Relaxed structures: Fm-3m Al(110) on I41/a SrMoO4(001)

8 cells of Al(110) on 3 of SrMoO4(001), with [001] along [110]; the film is strained by +1.7% and −4.2% in the plane and +1.8% along its normal. The learned potential PET-MAD placed the film on the substrate, for up to three pairs of terminations. DFT then relaxed up to 6 Å on each side of the interface, with the rest of the substrate held and the rest of the film rigid, and the same atoms of each slab alone.

The interface (Al72Mo21O84Sr21), relaxed in r2SCAN+rVV10:
198
Lattice="5.3917 5.3917 0 -10.7834 5.3917 0 0 0 46.08" pbc="T T F"
O -0.838 1.185 6.627
O -4.559 4.214 6.624
O 0.833 4.214 6.624
O -6.23 6.576 6.627
O -0.838 6.576 6.627
O -4.559 9.606 6.624
Mo -0.003 0.002 7.613
Sr -2.7 2.696 7.594
Sr 2.691 2.696 7.594
Mo -5.395 5.394 7.613
Mo -0.003 5.394 7.613
Sr -2.7 8.088 7.594
O -6.684 4.542 8.533
O -1.292 4.542 8.533
O 4.1 4.542 8.533
O -9.496 6.241 8.534
O -4.104 6.241 8.534
O 1.288 6.241 8.534
O -1.272 1.903 9.552
O -4.122 3.488 9.553
O 1.27 3.488 9.553
O -6.663 7.295 9.552
O -1.272 7.295 9.552
O -4.122 8.88 9.553
Mo -0.001 2.695 10.511
Sr -8.09 5.392 10.52
Sr -2.698 5.392 10.52
Sr 2.694 5.392 10.52
Mo -5.393 8.087 10.511
Mo -0.001 8.087 10.511
O 0.76 1.437 11.499
O -6.153 3.954 11.499
O -0.762 3.954 11.499
O -4.631 6.829 11.499
O 0.76 6.829 11.499
O -6.153 9.346 11.499
O -1.934 1.424 12.521
O -3.457 3.968 12.521
O 1.934 3.968 12.521
O -7.326 6.816 12.521
O -1.934 6.816 12.521
O -3.457 9.359 12.521
Sr 0 0 13.501
Mo -2.696 2.696 13.501
Mo 2.696 2.696 13.501
Sr -5.392 5.392 13.501
Sr 0 5.392 13.501
Mo -2.696 8.088 13.501
O 1.424 1.935 14.481
O -6.816 3.457 14.481
O -1.424 3.457 14.481
O -3.968 7.326 14.481
O 1.424 7.326 14.481
O -6.816 8.849 14.481
O -1.424 0.761 15.494
O -3.968 4.63 15.494
O 1.424 4.63 15.494
O -6.816 6.153 15.494
O -1.424 6.153 15.494
O -3.968 10.022 15.494
Sr -5.392 2.696 16.474
Sr 0 2.696 16.474
Mo -8.087 5.392 16.474
Mo -2.696 5.392 16.474
Mo 2.696 5.392 16.474
Sr -5.392 8.088 16.474
O -7.326 4.12 17.454
O -1.935 4.12 17.454
O 3.457 4.12 17.454
O -8.849 6.663 17.454
O -3.457 6.663 17.454
O 1.934 6.663 17.454
O -0.761 1.272 18.467
O -4.63 4.12 18.467
O 0.761 4.12 18.467
O -6.153 6.663 18.467
O -0.761 6.663 18.467
O -4.63 9.512 18.467
Mo 0 0 19.447
Sr -2.696 2.696 19.447
Sr 2.696 2.696 19.447
Mo -5.392 5.392 19.447
Mo 0 5.392 19.447
Sr -2.696 8.088 19.447
O -6.663 4.63 20.427
O -1.272 4.63 20.427
O 4.12 4.63 20.427
O -9.512 6.153 20.427
O -4.12 6.153 20.427
O 1.272 6.153 20.427
O -1.322 1.932 21.397
O 1.274 3.452 21.438
O -6.665 7.332 21.437
O -4.069 8.854 21.395
O -4.226 3.494 21.497
O -1.164 7.291 21.497
Mo -0.029 2.675 22.361
Sr -2.694 5.394 22.402
Mo -5.362 8.109 22.359
Sr -8.106 5.411 22.451
Sr 2.717 5.374 22.451
Mo -5.391 2.696 22.554
O 0.739 1.41 23.311
O -6.127 9.374 23.311
O -0.726 3.959 23.377
O -4.661 6.828 23.374
O -6.363 3.884 23.515
O 0.976 6.902 23.514
O -3.744 4.061 24.241
O -1.64 6.73 24.239
O -1.813 1.49 24.39
O -3.572 9.3 24.393
O 2.315 4.264 24.782
O -7.695 6.528 24.774
Mo -2.929 2.693 25.086
Mo -2.449 8.101 25.085
Sr 0.001 0.002 25.322
Sr 0.085 5.179 25.382
Sr -5.466 5.615 25.383
Mo -8.082 8.089 25.582
O 0.894 2.402 26.188
O -6.275 8.383 26.191
O -6.676 3.518 26.298
O -1.907 3.71 26.282
O -3.471 7.083 26.283
O 1.298 7.276 26.299
Al 0.505 2.377 27.965
Al -1.814 4.244 28.026
Al -3.56 6.553 28.026
Al -5.879 8.418 27.967
Al -6.492 3.639 28.111
Al 1.119 7.157 28.111
Al 2.971 5.047 28.227
Al -8.341 5.753 28.225
Al -4.093 4.114 29.412
Al 0.585 4.69 29.375
Al -10.773 5.399 29.37
Al -5.958 6.107 29.377
Al -1.28 6.683 29.412
Al -1.921 2.015 29.482
Al 2.705 2.704 29.54
Al -3.452 8.784 29.481
Al -6.41 3.709 30.927
Al -1.701 4.386 30.92
Al -3.67 6.411 30.92
Al 1.038 7.088 30.928
Al 0.352 2.362 30.954
Al 3.026 5.072 30.96
Al -8.397 5.726 30.959
Al -5.723 8.436 30.954
Al -2.018 2.044 32.372
Al -4.041 4.05 32.358
Al 0.672 4.726 32.352
Al -10.773 5.399 32.353
Al -6.042 6.071 32.352
Al -1.329 6.747 32.358
Al -8.077 8.095 32.376
Al -3.352 8.753 32.371
Al 0.348 2.366 33.836
Al -6.391 3.713 33.836
Al -1.674 4.388 33.836
Al 3.044 5.061 33.836
Al -8.413 5.735 33.836
Al -3.695 6.409 33.836
Al 1.022 7.083 33.836
Al -5.717 8.431 33.836
Al -2.01 2.025 35.288
Al -4.032 4.047 35.288
Al 0.686 4.721 35.288
Al -10.771 5.395 35.288
Al -6.053 6.069 35.288
Al -1.336 6.743 35.288
Al -8.075 8.091 35.288
Al -3.357 8.765 35.288
Al 0.353 2.362 36.693
Al -6.386 3.71 36.693
Al -1.669 4.384 36.693
Al 3.049 5.058 36.693
Al -8.408 5.732 36.693
Al -3.691 6.406 36.693
Al 1.027 7.08 36.693
Al -5.712 8.428 36.693
Al -2.006 2.022 38.163
Al -4.027 4.044 38.163
Al 0.69 4.718 38.163
Al -10.767 5.392 38.163
Al -6.049 6.066 38.163
Al -1.332 6.74 38.163
Al -8.071 8.088 38.163
Al -3.353 8.762 38.163
Al 0.356 2.359 39.531
Al -6.384 3.707 39.531
Al -1.666 4.38 39.531
Al 3.052 5.054 39.531
Al -8.405 5.728 39.531
Al -3.688 6.402 39.531
Al 1.03 7.076 39.531
Al -5.71 8.424 39.531

The strained slab of Fm-3m Al(110) alone (Al72), relaxed in r2SCAN+rVV10:
72
Lattice="5.3917 5.3917 0 -10.7834 5.3917 0 0 0 25.6" pbc="T T F"
Al 0.355 2.377 7.144
Al -6.386 3.724 7.144
Al -1.666 4.399 7.144
Al 3.05 5.072 7.144
Al -8.407 5.746 7.144
Al -3.688 6.421 7.144
Al 1.028 7.093 7.144
Al -5.711 8.442 7.144
Al 0.017 0.018 8.484
Al -2.005 2.04 8.483
Al 2.714 2.713 8.484
Al -4.026 4.062 8.483
Al 0.691 4.736 8.485
Al -6.048 6.083 8.483
Al -1.33 6.758 8.485
Al -3.353 8.78 8.484
Al 0.354 2.378 9.948
Al -6.386 3.726 9.948
Al -1.669 4.4 9.948
Al 3.049 5.074 9.948
Al -8.408 5.748 9.948
Al -3.69 6.421 9.948
Al 1.027 7.096 9.948
Al -5.712 8.444 9.948
Al 0.016 0.02 11.356
Al -2.006 2.042 11.356
Al 2.712 2.716 11.356
Al -4.028 4.064 11.356
Al 0.69 4.738 11.356
Al -6.05 6.086 11.356
Al -1.332 6.76 11.356
Al -3.354 8.782 11.356
Al 0.351 2.381 12.797
Al -6.388 3.729 12.797
Al -1.67 4.403 12.797
Al 3.047 5.077 12.797
Al -8.41 5.751 12.797
Al -3.692 6.425 12.797
Al 1.025 7.099 12.797
Al -5.714 8.447 12.797
Al 0.015 0.019 14.249
Al -2.006 2.041 14.249
Al 2.711 2.715 14.249
Al -4.028 4.062 14.249
Al 0.689 4.737 14.249
Al -6.05 6.084 14.249
Al -1.332 6.758 14.249
Al -3.354 8.78 14.249
Al 0.356 2.378 15.655
Al -6.383 3.726 15.655
Al -1.666 4.4 15.655
Al 3.052 5.074 15.655
Al -8.405 5.748 15.655
Al -3.687 6.422 15.655
Al 1.03 7.096 15.655
Al -5.709 8.443 15.655
Al -2.002 2.038 17.124
Al -4.024 4.06 17.124
Al 0.693 4.734 17.124
Al -10.764 5.408 17.124
Al -6.046 6.082 17.124
Al -1.329 6.756 17.124
Al -8.068 8.104 17.124
Al -3.35 8.778 17.124
Al 0.359 2.374 18.492
Al -6.38 3.722 18.492
Al -1.663 4.396 18.492
Al 3.055 5.07 18.492
Al -8.402 5.744 18.492
Al -3.685 6.418 18.492
Al 1.033 7.092 18.492
Al -5.707 8.44 18.492
